Relaxed structures from a DFT study of gaseous GaH2(SMe); name: dihydrido(methanethiolato)gallium

They can include metastable forms and fragments. An ion may have rearranged or come apart. Learned potentials proposed many of the starting structures.

The neutral form of GaH2(SMe) (1 C, 1 Ga, 5 H and 1 S atoms, singlet), relaxed in ωB97X-D3(BJ):
8
pbc="F F F"
Ga -1.634 -0.404 -0.485
H -2.763 -1.414 -0.845
H -1.76 1.152 -0.461
C 1.304 0.253 0.385
S 0.312 -1.231 0.03
H 1.661 0.204 1.413
H 0.72 1.164 0.252
H 2.16 0.276 -0.289

The cation of GaH2(SMe) (1 C, 1 Ga, 5 H and 1 S atoms, charge +1, doublet), relaxed in ωB97X-D3(BJ):
8
pbc="F F F"
Ga -1.858 -0.396 -0.214
H -2.668 -1.614 -0.668
H -1.86 1.12 0.027
C 1.351 0.301 0.174
S 0.354 -1.161 0.361
H 2.263 0.183 0.757
H 0.797 1.198 0.452
H 1.62 0.369 -0.89

The anion of GaH2(SMe) (1 C, 1 Ga, 5 H and 1 S atoms, charge -1, doublet), relaxed in ωB97X-D3(BJ):
8
pbc="F F F"
Ga 0.278 0.793 -1.583
H 1.423 0.824 -2.717
H -1.012 -0.12 -1.94
C -0.25 -0.311 1.321
S 1.245 -0.134 0.31
H -1.006 -0.897 0.793
H -0.679 0.665 1.561
H 0.002 -0.821 2.255

The neutral form of GaH(SMe) (1 C, 1 Ga, 4 H and 1 S atoms, doublet), relaxed in ωB97X-D3(BJ):
7
pbc="F F F"
Ga -1.538 1.265 -0.142
H -2.692 2.009 0.657
C 0.933 -0.697 -0.209
S -0.246 -0.073 1.028
H 1.53 0.114 -0.623
H 1.594 -1.397 0.302
H 0.418 -1.221 -1.013

The cation of GaH(SMe) (1 C, 1 Ga, 4 H and 1 S atoms, charge +1, singlet), relaxed in ωB97X-D3(BJ):
7
pbc="F F F"
Ga -1.515 1.08 0.535
H -2.57 2.068 0.062
C 0.886 -0.645 -0.266
S -0.089 -0.276 1.252
H 1.379 0.247 -0.644
H 1.64 -1.35 0.083
H 0.268 -1.124 -1.021

The anion of GaH(SMe) (1 C, 1 Ga, 4 H and 1 S atoms, charge -1, singlet), relaxed in ωB97X-D3(BJ):
7
pbc="F F F"
Ga -1.926 0.857 -0.322
H -2.552 1.827 0.921
C 0.966 -0.616 -0.201
S 0.023 0.461 0.917
H 1.934 -0.169 -0.446
H 1.148 -1.591 0.261
H 0.407 -0.769 -1.129
